Relaxed point defects in Na4TaBi3O12 (R-3)

Each is one defect in a periodic cell, named by the atoms that it adds and removes. Nearby atoms may have rearranged, and its site needn't be the most stable one. Unless it was free, the lattice is the bulk crystal's, which may come from another functional.

One Ta vacancy (Bi12Na16O48Ta3, charge -5), loosely relaxed in r2SCAN:
79
Lattice="-5.5384 -9.5929 0 -11.0769 0 0 0 -6.3952 -10.5268" pbc="T T T"
Na -5.541 -9.593 -10.078
Na -13.821 -14.436 -10.013
Na -8.286 -14.345 -10.019
Na -11.123 -9.589 -10.019
O -6.264 -14.195 -9.191
O -12.266 -7.917 -9.198
O -9.174 -6.669 -9.201
O -11.697 -14.243 -9.051
O -14.875 -12.656 -9.115
O -9.504 -12.602 -9.05
O -6.443 -11.416 -9.085
O -9.053 -9.571 -9.128
O -3.515 -9.469 -9.082
O -6.656 -7.898 -9.084
O -3.757 -6.556 -9.124
O -12.026 -11.523 -9.05
Bi -8.24 -11.182 -8.087
Bi -13.887 -11.134 -8.084
Bi -5.563 -6.458 -8.086
Bi -5.511 -13.042 -7.732
Ta -11.076 -12.789 -7.697
Bi -8.545 -7.886 -7.743
Bi -2.559 -7.839 -7.738
O -4.446 -11.371 -6.762
O -7.627 -9.646 -6.769
O -4.539 -7.751 -6.764
O -12.733 -12.495 -6.731
O -7.358 -12.53 -6.693
O -9.994 -11.502 -6.732
O -13.16 -9.695 -6.695
O -7.177 -6.541 -6.701
O -4.965 -4.775 -6.729
O -9.938 -7.969 -6.314
O -1.924 -6.583 -6.324
O -10.287 -4.628 -6.313
Na -5.537 -9.587 -5.826
Na -11.086 -9.729 -5.74
Na -8.187 -4.735 -5.734
Na -2.881 -4.719 -5.735
Na -11.079 -6.397 -5.259
Na -8.263 -11.182 -4.95
Na -5.557 -6.428 -4.951
Na -13.872 -11.156 -4.947
O -11.72 -11.22 -3.785
O -6.177 -11.02 -3.812
O -9.386 -9.554 -3.751
O -15.059 -9.435 -3.812
O -12.018 -8.287 -3.832
O -6.451 -8.321 -3.81
O -8.966 -6.257 -3.827
O -12.239 -4.641 -3.828
O -6.576 -4.54 -3.781
O -3.851 -3.423 -3.782
O -3.588 -6.28 -3.744
O -9.18 -3.345 -3.74
Bi -13.866 -8.01 -2.859
Bi -8.286 -8.001 -2.86
Bi -11.078 -3.175 -2.858
Ta -5.536 -3.197 -2.855
Bi -11.073 -9.618 -2.438
Ta -5.538 -9.593 -2.417
Bi -8.283 -4.779 -2.427
Bi -2.79 -4.786 -2.434
O -12.927 -9.387 -1.473
O -7.236 -9.356 -1.531
O -4.483 -8.246 -1.526
O -9.933 -8.128 -1.462
O -13.153 -6.523 -1.458
O -7.561 -6.506 -1.462
O -10.147 -4.536 -1.457
O -4.616 -4.458 -1.479
O -7.084 -3.36 -1.475
O -1.661 -3.298 -1.47
O -4.903 -1.769 -1.482
O -10.436 -1.587 -1.527
Na -11.075 -6.394 -0.325
Na -5.49 -6.4 -0.325
Na -8.328 -1.63 -0.328
Na -2.784 -1.571 -0.325

One Ta vacancy (Bi12Na16O48Ta3, charge -3, atomic moments summing to 1.7 μB), loosely relaxed in r2SCAN:
79
Lattice="-5.5384 -9.5929 0 -11.0769 0 0 0 -6.3952 -10.5268" pbc="T T T"
Na -11.085 -9.616 -10.051
Na -5.54 -9.592 -10.066
Na -13.827 -14.404 -10.037
Na -8.317 -14.362 -10.048
O -6.242 -14.162 -9.23
O -12.299 -7.932 -9.228
O -9.187 -6.698 -9.233
O -14.88 -12.626 -9.102
O -6.445 -11.536 -9.106
O -9.023 -9.582 -9.117
O -3.401 -9.407 -9.107
O -6.75 -7.837 -9.108
O -3.772 -6.574 -9.102
O -11.717 -14.233 -9.038
O -9.503 -12.627 -9.038
O -12.004 -11.51 -9.037
Bi -8.247 -11.22 -8.075
Bi -13.847 -11.12 -8.074
Bi -5.595 -6.433 -8.075
Bi -5.453 -12.975 -7.673
Ta -11.075 -12.79 -7.681
Bi -8.521 -7.957 -7.698
Bi -2.643 -7.826 -7.672
O -4.421 -11.303 -6.765
O -7.591 -9.691 -6.77
O -4.603 -7.762 -6.76
O -7.326 -12.561 -6.698
O -12.727 -12.461 -6.718
O -9.967 -11.524 -6.719
O -13.147 -9.653 -6.696
O -7.218 -6.556 -6.705
O -4.997 -4.79 -6.716
O -10.031 -7.973 -6.429
O -1.883 -6.498 -6.429
O -10.228 -4.691 -6.414
Na -11.075 -9.75 -5.718
Na -5.541 -9.587 -5.744
Na -8.164 -4.719 -5.714
Na -2.906 -4.712 -5.713
Na -11.073 -6.392 -5.243
Na -8.251 -11.198 -4.913
Na -13.863 -11.134 -4.911
Na -5.582 -6.438 -4.911
O -11.716 -11.219 -3.784
O -6.167 -11.027 -3.796
O -9.39 -9.539 -3.758
O -15.059 -9.422 -3.794
O -12.028 -8.282 -3.836
O -6.465 -8.332 -3.792
O -8.965 -6.271 -3.833
O -3.573 -6.286 -3.753
O -12.231 -4.634 -3.834
O -6.579 -4.541 -3.779
O -9.192 -3.355 -3.75
O -3.851 -3.428 -3.78
Ta -5.537 -3.198 -2.853
Bi -13.862 -8.006 -2.839
Bi -8.292 -8.002 -2.841
Bi -11.076 -3.179 -2.841
Bi -11.082 -9.616 -2.449
Ta -5.538 -9.595 -2.405
Bi -8.285 -4.787 -2.442
Bi -2.784 -4.783 -2.446
O -12.921 -9.381 -1.463
O -7.232 -9.346 -1.506
O -4.477 -8.254 -1.503
O -9.939 -8.147 -1.451
O -7.569 -6.502 -1.459
O -10.132 -4.535 -1.451
O -4.596 -4.442 -1.472
O -7.085 -3.385 -1.47
O -1.66 -3.306 -1.464
O -4.925 -1.76 -1.475
O -10.449 -1.591 -1.503
O -13.167 -6.509 -1.446
Na -5.452 -6.383 -0.399
Na -8.337 -1.669 -0.397
Na -2.818 -1.539 -0.399
Na -11.077 -6.398 -0.336

One Ta vacancy (Bi12Na16O48Ta3, charge -1, atomic moments summing to 3.2 μB), loosely relaxed in r2SCAN:
79
Lattice="-5.5384 -9.5929 0 -11.0769 0 0 0 -6.3952 -10.5268" pbc="T T T"
Na -8.42 -14.368 -10.109
Na -13.765 -14.309 -10.106
Na -11.032 -9.704 -10.114
Na -5.548 -9.584 -10.113
O -6.353 -14.073 -9.232
O -12.332 -8.076 -9.226
O -8.99 -6.64 -9.221
O -14.914 -12.625 -9.062
O -6.475 -11.537 -9.114
O -9.009 -9.551 -9.087
O -3.392 -9.427 -9.087
O -6.762 -7.826 -9.066
O -3.765 -6.605 -9.065
O -11.704 -14.227 -9.03
O -9.514 -12.622 -9.032
O -12.001 -11.524 -9.031
Bi -8.284 -11.217 -8.068
Bi -13.814 -11.141 -8.056
Bi -5.604 -6.406 -8.05
Bi -5.496 -12.871 -7.691
Ta -11.072 -12.794 -7.659
Bi -2.696 -7.871 -7.673
Bi -8.476 -7.996 -7.633
O -7.321 -12.552 -6.685
O -12.739 -12.471 -6.709
O -9.97 -11.52 -6.709
O -4.395 -11.342 -6.699
O -7.575 -9.727 -6.733
O -13.165 -9.637 -6.664
O -4.57 -7.726 -6.69
O -7.198 -6.58 -6.655
O -4.988 -4.793 -6.705
O -10.139 -7.862 -6.594
O -1.759 -6.423 -6.581
O -10.322 -4.813 -6.544
Na -11.054 -9.708 -5.705
Na -5.528 -9.586 -5.671
Na -8.196 -4.75 -5.698
Na -2.899 -4.696 -5.685
Na -11.072 -6.423 -5.078
Na -8.253 -11.204 -4.868
Na -13.838 -11.139 -4.849
Na -5.585 -6.423 -4.847
O -12.047 -8.286 -3.851
O -11.699 -11.212 -3.808
O -6.169 -11.023 -3.778
O -9.395 -9.504 -3.788
O -15.059 -9.432 -3.775
O -6.456 -8.331 -3.773
O -8.961 -6.286 -3.848
O -3.515 -6.3 -3.806
O -12.223 -4.624 -3.848
O -6.59 -4.531 -3.802
O -9.231 -3.396 -3.807
O -3.849 -3.436 -3.798
Ta -5.536 -3.196 -2.87
Bi -13.865 -8.017 -2.824
Bi -8.282 -8.003 -2.828
Bi -11.084 -3.174 -2.829
Bi -11.078 -9.613 -2.467
Bi -8.288 -4.789 -2.466
Bi -2.78 -4.786 -2.467
Ta -5.539 -9.596 -2.384
O -12.899 -9.372 -1.456
O -7.23 -9.339 -1.477
O -4.469 -8.259 -1.479
O -9.94 -8.155 -1.451
O -7.588 -6.491 -1.457
O -10.122 -4.531 -1.454
O -4.594 -4.447 -1.493
O -7.093 -3.383 -1.496
O -1.661 -3.329 -1.457
O -4.93 -1.76 -1.49
O -10.453 -1.597 -1.48
O -13.175 -6.503 -1.446
Na -5.461 -6.367 -0.462
Na -2.833 -1.553 -0.46
Na -11.074 -6.396 -0.368
Na -8.318 -1.671 -0.445

One Ta vacancy (Bi12Na16O48Ta3, charge -4, atomic moments summing to 0.8 μB), loosely relaxed in r2SCAN:
79
Lattice="-5.5384 -9.5929 0 -11.0769 0 0 0 -6.3952 -10.5268" pbc="T T T"
Na -11.068 -9.639 -10.086
Na -5.489 -9.572 -10.053
Na -13.873 -14.483 -10.005
Na -8.274 -14.344 -10.019
O -6.231 -14.236 -9.208
O -12.279 -7.964 -9.212
O -9.25 -6.736 -9.207
O -14.861 -12.628 -9.15
O -6.425 -11.419 -9.103
O -9.046 -9.587 -9.132
O -3.33 -9.393 -9.126
O -6.66 -7.881 -9.103
O -3.741 -6.573 -9.078
O -11.713 -14.239 -9.048
O -9.501 -12.614 -9.044
O -11.995 -11.508 -9.043
Bi -13.848 -11.151 -8.088
Bi -8.221 -11.189 -8.096
Bi -5.603 -6.441 -8.086
Bi -5.501 -13.043 -7.757
Ta -11.052 -12.789 -7.688
Bi -8.563 -7.91 -7.728
Bi -2.658 -7.837 -7.644
O -4.429 -11.323 -6.813
O -7.627 -9.651 -6.772
O -12.715 -12.472 -6.725
O -7.336 -12.528 -6.709
O -9.973 -11.52 -6.718
O -13.148 -9.668 -6.699
O -4.608 -7.774 -6.746
O -7.211 -6.536 -6.71
O -4.971 -4.792 -6.726
O -1.893 -6.529 -6.383
O -9.993 -7.977 -6.345
O -10.268 -4.597 -6.324
Na -5.569 -9.617 -5.78
Na -11.08 -9.749 -5.719
Na -8.179 -4.718 -5.726
Na -2.881 -4.684 -5.725
Na -11.057 -6.378 -5.254
Na -13.881 -11.15 -4.942
Na -8.266 -11.189 -4.947
Na -5.583 -6.441 -4.934
O -11.725 -11.218 -3.779
O -6.175 -11.025 -3.806
O -15.061 -9.424 -3.803
O -12.028 -8.281 -3.832
O -6.467 -8.332 -3.798
O -8.966 -6.262 -3.828
O -12.244 -4.639 -3.832
O -6.576 -4.544 -3.772
O -3.851 -3.423 -3.774
O -9.389 -9.558 -3.741
O -3.589 -6.28 -3.746
O -9.178 -3.345 -3.738
Bi -11.078 -3.18 -2.862
Bi -13.869 -8.002 -2.843
Bi -8.296 -8.002 -2.849
Ta -5.54 -3.196 -2.85
Bi -11.086 -9.613 -2.441
Ta -5.54 -9.595 -2.404
Bi -8.285 -4.784 -2.428
Bi -2.789 -4.783 -2.435
O -12.929 -9.381 -1.464
O -7.235 -9.35 -1.514
O -4.481 -8.251 -1.513
O -13.16 -6.512 -1.452
O -7.571 -6.507 -1.459
O -10.151 -4.546 -1.464
O -4.601 -4.441 -1.465
O -7.086 -3.374 -1.469
O -1.661 -3.294 -1.471
O -4.92 -1.758 -1.475
O -10.447 -1.595 -1.518
O -9.938 -8.145 -1.448
Na -2.826 -1.511 -0.4
Na -11.081 -6.407 -0.328
Na -5.489 -6.386 -0.348
Na -8.319 -1.646 -0.331

One Ta vacancy (Bi12Na16O48Ta3, charge -2, atomic moments summing to 2.4 μB), loosely relaxed in r2SCAN:
79
Lattice="-5.5384 -9.5929 0 -11.0769 0 0 0 -6.3952 -10.5268" pbc="T T T"
Na -8.38 -14.381 -10.077
Na -13.794 -14.324 -10.082
Na -11.05 -9.665 -10.08
Na -5.54 -9.593 -10.075
O -6.306 -14.101 -9.231
O -12.335 -8.014 -9.232
O -9.031 -6.665 -9.226
O -14.903 -12.598 -9.092
O -6.453 -11.571 -9.109
O -9 -9.573 -9.088
O -3.368 -9.397 -9.105
O -6.791 -7.809 -9.1
O -3.794 -6.608 -9.092
O -11.721 -14.221 -9.035
O -9.51 -12.63 -9.035
O -11.997 -11.516 -9.035
Bi -8.257 -11.241 -8.073
Bi -13.826 -11.122 -8.073
Bi -5.605 -6.408 -8.072
Ta -11.076 -12.788 -7.667
Bi -5.45 -12.921 -7.645
Bi -8.47 -8.002 -7.646
Bi -2.702 -7.851 -7.647
O -7.326 -12.563 -6.686
O -12.732 -12.461 -6.715
O -9.965 -11.517 -6.716
O -4.409 -11.273 -6.745
O -13.151 -9.654 -6.682
O -7.562 -9.727 -6.741
O -4.649 -7.774 -6.744
O -7.217 -6.558 -6.681
O -4.996 -4.79 -6.713
O -10.086 -7.952 -6.515
O -1.849 -6.472 -6.525
O -10.217 -4.758 -6.529
Na -11.075 -9.739 -5.703
Na -5.539 -9.592 -5.681
Na -8.179 -4.718 -5.704
Na -2.898 -4.721 -5.706
Na -11.078 -6.391 -5.22
Na -8.253 -11.215 -4.886
Na -13.851 -11.129 -4.886
Na -5.589 -6.43 -4.884
O -11.715 -11.218 -3.789
O -6.168 -11.023 -3.778
O -9.391 -9.531 -3.769
O -15.06 -9.423 -3.78
O -12.035 -8.278 -3.842
O -6.464 -8.329 -3.777
O -8.967 -6.282 -3.839
O -3.556 -6.287 -3.771
O -12.221 -4.624 -3.84
O -6.583 -4.541 -3.785
O -9.202 -3.366 -3.767
O -3.85 -3.43 -3.787
Ta -5.536 -3.199 -2.857
Bi -13.865 -8.002 -2.833
Bi -8.293 -8.006 -2.829
Bi -11.071 -3.175 -2.829
Bi -11.084 -9.612 -2.457
Bi -8.288 -4.792 -2.453
Bi -2.778 -4.782 -2.456
Ta -5.538 -9.591 -2.385
O -12.917 -9.373 -1.461
O -7.232 -9.34 -1.483
O -4.473 -8.251 -1.486
O -7.58 -6.5 -1.456
O -4.586 -4.436 -1.479
O -7.084 -3.397 -1.477
O -1.655 -3.314 -1.46
O -4.94 -1.758 -1.478
O -10.449 -1.589 -1.481
O -9.945 -8.152 -1.448
O -13.165 -6.503 -1.448
O -10.122 -4.533 -1.446
Na -11.073 -6.396 -0.352
Na -5.447 -6.362 -0.444
Na -8.32 -1.691 -0.436
Na -2.842 -1.541 -0.446

One Bi vacancy (Bi11Na16O48Ta4, charge -5), loosely relaxed in r2SCAN:
79
Lattice="-5.5384 -9.5929 0 -11.0769 0 0 0 -6.3952 -10.5268" pbc="T T T"
Na -5.58 -9.512 -10.051
Na -13.695 -14.507 -9.965
Na -8.316 -14.409 -9.975
Na -11.086 -9.528 -10.017
O -6.756 -7.845 -9.188
O -3.637 -6.668 -9.178
O -6.148 -14.407 -9.085
O -11.75 -14.064 -9.051
O -14.916 -12.649 -9.113
O -6.527 -11.486 -9.103
O -11.966 -11.361 -9.099
O -9.036 -9.493 -9.079
O -3.506 -9.53 -9.115
O -12.107 -7.734 -9.132
O -9.4 -6.599 -9.099
O -9.448 -12.672 -9.026
Ta -11.097 -6.496 -8.161
Bi -13.737 -11.151 -8.108
Bi -8.379 -11.164 -8.04
Bi -5.51 -12.831 -7.755
Ta -11.058 -13.03 -7.7
Bi -8.137 -7.86 -7.729
Bi -3.008 -7.863 -7.706
O -10.148 -7.719 -6.869
O -10.012 -11.411 -6.762
O -13.112 -9.597 -6.793
O -1.551 -6.558 -6.791
O -10.413 -4.946 -6.76
O -7.311 -12.566 -6.691
O -12.749 -12.496 -6.741
O -4.36 -11.401 -6.707
O -7.627 -9.707 -6.686
O -4.866 -4.634 -6.5
O -7.514 -6.652 -6.267
O -4.355 -7.912 -6.238
Na -11.023 -9.578 -5.921
Na -2.767 -4.875 -5.805
Na -8.338 -4.689 -5.781
Na -5.56 -9.652 -5.67
Na -5.569 -6.362 -5.265
Na -13.781 -11.119 -4.958
Na -11.047 -6.424 -5.02
Na -8.341 -11.236 -4.932
O -12.039 -8.281 -3.855
O -11.706 -11.208 -3.797
O -9.408 -9.463 -3.826
O -6.441 -8.356 -3.755
O -3.52 -6.297 -3.817
O -12.202 -4.661 -3.813
O -6.613 -4.514 -3.79
O -9.245 -3.374 -3.789
O -3.821 -3.423 -3.762
O -6.221 -11.042 -3.745
O -15.049 -9.551 -3.703
O -9.062 -6.247 -3.747
Bi -13.892 -8.035 -2.864
Ta -5.528 -3.2 -2.882
Bi -8.274 -7.981 -2.843
Bi -11.093 -3.18 -2.8
Bi -11.07 -9.614 -2.457
Ta -5.558 -9.604 -2.364
Bi -8.278 -4.759 -2.433
Bi -2.802 -4.814 -2.448
O -12.927 -9.397 -1.496
O -7.252 -9.341 -1.473
O -4.5 -8.246 -1.492
O -9.936 -8.133 -1.475
O -13.176 -6.543 -1.464
O -7.545 -6.485 -1.466
O -4.642 -4.489 -1.505
O -7.09 -3.335 -1.487
O -1.686 -3.333 -1.454
O -4.88 -1.769 -1.523
O -10.112 -4.498 -1.414
O -10.488 -1.602 -1.439
Na -5.474 -6.419 -0.362
Na -11.086 -6.359 -0.275
Na -8.347 -1.633 -0.319
Na -2.777 -1.572 -0.31

One Bi vacancy (Bi11Na16O48Ta4, charge -3, atomic moments summing to 1.7 μB), loosely relaxed in r2SCAN:
79
Lattice="-5.5384 -9.5929 0 -11.0769 0 0 0 -6.3952 -10.5268" pbc="T T T"
Na -5.493 -9.597 -10.147
Na -13.781 -14.495 -10.002
Na -8.355 -14.432 -9.961
Na -11.089 -9.58 -9.996
O -3.474 -9.566 -9.155
O -6.796 -8.015 -9.21
O -3.737 -6.722 -9.2
O -6.166 -14.418 -9.072
O -11.757 -13.942 -9.085
O -14.919 -12.682 -9.089
O -12.004 -11.546 -9.126
O -6.471 -11.475 -9.088
O -8.917 -9.431 -9.088
O -12.135 -7.748 -9.126
O -9.433 -12.609 -8.995
O -9.399 -6.646 -9.05
Bi -13.775 -11.176 -8.095
Ta -11.148 -6.495 -8.145
Bi -8.294 -11.153 -8.043
Bi -5.501 -12.856 -7.732
Bi -3.029 -7.895 -7.732
Ta -11.006 -12.888 -7.587
Bi -8.251 -7.855 -7.641
O -10.002 -11.346 -6.773
O -13.09 -9.629 -6.837
O -10.202 -7.721 -6.805
O -1.588 -6.573 -6.809
O -12.709 -12.476 -6.7
O -7.311 -12.535 -6.682
O -4.353 -11.43 -6.687
O -7.635 -9.667 -6.662
O -10.441 -4.973 -6.743
O -4.843 -4.628 -6.555
O -7.396 -6.489 -6.505
O -4.393 -7.946 -6.296
Na -11.063 -9.568 -5.806
Na -2.746 -4.881 -5.776
Na -8.363 -4.662 -5.758
Na -5.545 -9.676 -5.644
Na -5.559 -6.388 -5.238
Na -11.085 -6.424 -4.98
Na -8.313 -11.222 -4.889
Na -13.79 -11.093 -4.925
O -11.687 -11.198 -3.817
O -9.408 -9.443 -3.822
O -12.049 -8.288 -3.844
O -9.031 -6.26 -3.782
O -3.509 -6.306 -3.818
O -12.198 -4.652 -3.815
O -6.606 -4.515 -3.816
O -9.249 -3.368 -3.799
O -3.821 -3.438 -3.787
O -6.216 -11.033 -3.736
O -15.045 -9.528 -3.687
O -6.455 -8.337 -3.747
Ta -5.523 -3.198 -2.903
Bi -13.885 -8.027 -2.835
Bi -8.282 -7.978 -2.81
Bi -11.09 -3.175 -2.796
Bi -11.065 -9.614 -2.457
Bi -8.275 -4.755 -2.464
Bi -2.794 -4.815 -2.456
Ta -5.561 -9.592 -2.36
O -12.908 -9.387 -1.465
O -7.249 -9.321 -1.451
O -4.486 -8.257 -1.461
O -9.942 -8.139 -1.451
O -13.172 -6.534 -1.454
O -4.635 -4.488 -1.523
O -7.089 -3.333 -1.514
O -4.879 -1.772 -1.535
O -7.576 -6.464 -1.449
O -10.087 -4.479 -1.412
O -1.674 -3.353 -1.444
O -10.508 -1.594 -1.428
Na -5.487 -6.417 -0.377
Na -11.017 -6.342 -0.364
Na -8.389 -1.624 -0.41
Na -2.777 -1.578 -0.349

One Bi vacancy (Bi11Na16O48Ta4, charge -1, atomic moments summing to 1.6 μB), loosely relaxed in r2SCAN:
79
Lattice="-5.5384 -9.5929 0 -11.0769 0 0 0 -6.3952 -10.5268" pbc="T T T"
Na -5.448 -9.648 -10.175
Na -13.845 -14.448 -10.06
Na -11.037 -9.532 -10.131
Na -8.37 -14.444 -9.946
O -12.129 -11.75 -9.253
O -12.024 -13.23 -9.157
O -3.373 -9.624 -9.176
O -6.821 -8.153 -9.213
O -3.792 -6.77 -9.158
O -6.491 -11.488 -9.063
O -8.974 -9.437 -9.052
O -12.087 -7.779 -9.118
O -9.377 -6.642 -9.056
O -6.19 -14.442 -9.048
O -14.973 -12.711 -9.027
O -9.482 -12.624 -8.924
Ta -11.073 -6.476 -8.142
Bi -13.888 -11.232 -7.993
Bi -8.308 -11.135 -8.033
Bi -2.844 -7.936 -7.856
Bi -5.582 -12.881 -7.698
Bi -8.22 -7.856 -7.626
Ta -10.945 -12.85 -7.455
O -13.153 -9.634 -6.779
O -10.157 -7.684 -6.775
O -1.57 -6.63 -6.799
O -7.379 -12.54 -6.662
O -12.709 -12.445 -6.665
O -10.026 -11.323 -6.705
O -7.246 -6.416 -6.683
O -10.465 -4.993 -6.733
O -4.426 -11.445 -6.63
O -7.657 -9.67 -6.634
O -4.483 -7.932 -6.463
O -4.828 -4.666 -6.543
Na -11.062 -9.523 -5.741
Na -2.727 -4.912 -5.738
Na -8.356 -4.721 -5.733
Na -5.607 -9.703 -5.606
Na -5.583 -6.36 -5.129
Na -11.074 -6.427 -4.935
Na -8.315 -11.224 -4.831
Na -13.792 -11.12 -4.821
O -11.677 -11.209 -3.813
O -15.048 -9.445 -3.759
O -9.398 -9.448 -3.806
O -12.029 -8.295 -3.829
O -9.002 -6.283 -3.797
O -3.481 -6.319 -3.832
O -12.195 -4.645 -3.833
O -6.603 -4.517 -3.83
O -9.245 -3.395 -3.826
O -3.822 -3.45 -3.796
O -6.203 -11.021 -3.745
O -6.451 -8.32 -3.75
Ta -5.52 -3.211 -2.898
Bi -13.857 -8.018 -2.818
Bi -8.27 -7.99 -2.79
Bi -11.079 -3.168 -2.824
Bi -11.057 -9.635 -2.451
Bi -8.267 -4.765 -2.477
Bi -2.785 -4.807 -2.471
Ta -5.535 -9.581 -2.378
O -4.453 -8.265 -1.454
O -13.155 -6.512 -1.456
O -4.618 -4.506 -1.526
O -7.076 -3.361 -1.512
O -1.651 -3.349 -1.456
O -4.877 -1.79 -1.524
O -10.46 -1.587 -1.465
O -12.887 -9.376 -1.443
O -7.207 -9.32 -1.447
O -9.918 -8.193 -1.417
O -7.608 -6.467 -1.423
O -10.074 -4.461 -1.428
Na -10.948 -6.357 -0.548
Na -5.513 -6.424 -0.402
Na -8.347 -1.646 -0.442
Na -2.781 -1.559 -0.441

One Bi vacancy (Bi11Na16O48Ta4, charge -4, atomic moments summing to 0.8 μB), loosely relaxed in r2SCAN:
79
Lattice="-5.5384 -9.5929 0 -11.0769 0 0 0 -6.3952 -10.5268" pbc="T T T"
Na -5.508 -9.617 -10.121
Na -13.718 -14.479 -9.956
Na -8.349 -14.462 -9.959
Na -11.029 -9.53 -10.006
O -6.788 -8.004 -9.204
O -12.083 -7.719 -9.179
O -3.707 -6.725 -9.17
O -6.149 -14.408 -9.079
O -11.719 -14.116 -9.054
O -14.917 -12.651 -9.125
O -9.427 -12.658 -9.052
O -6.504 -11.479 -9.091
O -11.95 -11.365 -9.132
O -3.505 -9.546 -9.121
O -8.869 -9.427 -9.105
O -9.369 -6.627 -9.029
Ta -11.151 -6.494 -8.155
Bi -13.71 -11.164 -8.129
Bi -8.341 -11.19 -8.031
Ta -11.042 -13.041 -7.734
Bi -5.477 -12.835 -7.742
Bi -3.055 -7.894 -7.686
Bi -8.265 -7.864 -7.622
O -12.723 -12.496 -6.763
O -9.991 -11.366 -6.797
O -13.113 -9.599 -6.808
O -10.225 -7.733 -6.813
O -1.582 -6.561 -6.817
O -7.276 -12.537 -6.674
O -4.333 -11.395 -6.715
O -7.634 -9.677 -6.669
O -10.42 -4.947 -6.742
O -4.832 -4.606 -6.508
O -7.437 -6.572 -6.384
O -4.392 -7.938 -6.224
Na -11.065 -9.609 -5.852
Na -2.746 -4.853 -5.794
Na -8.333 -4.656 -5.788
Na -5.563 -9.683 -5.66
Na -5.558 -6.357 -5.223
Na -13.782 -11.105 -4.969
Na -11.076 -6.413 -5.001
Na -8.337 -11.233 -4.92
O -12.054 -8.279 -3.851
O -11.694 -11.192 -3.816
O -9.409 -9.447 -3.823
O -9.051 -6.254 -3.767
O -3.526 -6.296 -3.807
O -12.208 -4.66 -3.811
O -6.618 -4.509 -3.804
O -9.253 -3.365 -3.796
O -3.818 -3.418 -3.761
O -6.228 -11.036 -3.737
O -15.047 -9.542 -3.682
O -6.452 -8.336 -3.742
Ta -5.53 -3.19 -2.902
Bi -13.894 -8.026 -2.844
Bi -8.285 -7.974 -2.818
Bi -11.1 -3.18 -2.799
Bi -11.069 -9.603 -2.46
Bi -8.286 -4.753 -2.452
Ta -5.569 -9.597 -2.36
Bi -2.802 -4.81 -2.444
O -12.915 -9.385 -1.479
O -7.26 -9.329 -1.456
O -4.494 -8.261 -1.468
O -9.945 -8.131 -1.458
O -13.184 -6.536 -1.453
O -7.555 -6.465 -1.465
O -4.65 -4.484 -1.517
O -7.102 -3.32 -1.512
O -4.893 -1.763 -1.528
O -10.105 -4.488 -1.414
O -1.685 -3.337 -1.447
O -10.501 -1.599 -1.437
Na -5.488 -6.419 -0.367
Na -8.387 -1.588 -0.394
Na -11.085 -6.366 -0.29
Na -2.789 -1.586 -0.309

One Bi vacancy (Bi11Na16O48Ta4, charge -2, atomic moments summing to 0.8 μB), loosely relaxed in r2SCAN:
79
Lattice="-5.5384 -9.5929 0 -11.0769 0 0 0 -6.3952 -10.5268" pbc="T T T"
Na -5.47 -9.634 -10.177
Na -13.848 -14.461 -10.054
Na -11.049 -9.545 -10.07
Na -8.353 -14.448 -9.95
O -12.122 -11.765 -9.277
O -12.01 -13.232 -9.176
O -3.459 -9.602 -9.162
O -6.804 -8.099 -9.203
O -3.769 -6.741 -9.221
O -6.181 -14.444 -9.061
O -6.467 -11.493 -9.066
O -8.924 -9.439 -9.073
O -12.124 -7.782 -9.127
O -9.396 -6.657 -9.054
O -14.952 -12.707 -9.04
O -9.473 -12.596 -8.945
Ta -11.153 -6.523 -8.147
Bi -13.885 -11.192 -8.021
Bi -8.275 -11.139 -8.033
Bi -3.033 -7.883 -7.758
Bi -5.55 -12.903 -7.703
Bi -8.251 -7.831 -7.632
Ta -10.944 -12.835 -7.471
O -13.059 -9.649 -6.878
O -10.191 -7.72 -6.788
O -1.587 -6.596 -6.813
O -7.356 -12.539 -6.668
O -12.693 -12.447 -6.689
O -10.006 -11.316 -6.717
O -10.454 -4.998 -6.726
O -4.404 -11.464 -6.631
O -7.644 -9.652 -6.65
O -7.324 -6.395 -6.648
O -4.817 -4.656 -6.572
O -4.363 -7.999 -6.288
Na -11.075 -9.533 -5.762
Na -2.733 -4.916 -5.739
Na -8.375 -4.675 -5.742
Na -5.552 -9.689 -5.615
Na -5.556 -6.43 -5.241
Na -11.084 -6.433 -4.961
Na -8.307 -11.214 -4.851
Na -13.772 -11.097 -4.873
O -11.671 -11.209 -3.82
O -9.397 -9.442 -3.815
O -12.04 -8.306 -3.844
O -9.013 -6.276 -3.789
O -3.493 -6.313 -3.821
O -12.187 -4.654 -3.818
O -6.597 -4.514 -3.832
O -9.242 -3.376 -3.811
O -3.809 -3.447 -3.793
O -6.214 -11.026 -3.728
O -15.034 -9.534 -3.676
O -6.441 -8.332 -3.739
Ta -5.508 -3.21 -2.902
Bi -13.872 -8.032 -2.835
Bi -8.268 -7.987 -2.796
Bi -11.084 -3.171 -2.806
Bi -11.053 -9.632 -2.455
Bi -8.261 -4.759 -2.478
Bi -2.782 -4.817 -2.458
Ta -5.547 -9.59 -2.347
O -13.152 -6.536 -1.464
O -4.624 -4.503 -1.525
O -7.075 -3.347 -1.518
O -4.866 -1.788 -1.535
O -12.883 -9.376 -1.445
O -7.231 -9.315 -1.435
O -4.465 -8.258 -1.447
O -9.925 -8.176 -1.432
O -7.596 -6.461 -1.432
O -10.064 -4.458 -1.418
O -1.655 -3.367 -1.434
O -10.498 -1.598 -1.424
Na -10.941 -6.354 -0.552
Na -5.506 -6.42 -0.38
Na -8.371 -1.629 -0.435
Na -2.771 -1.57 -0.365
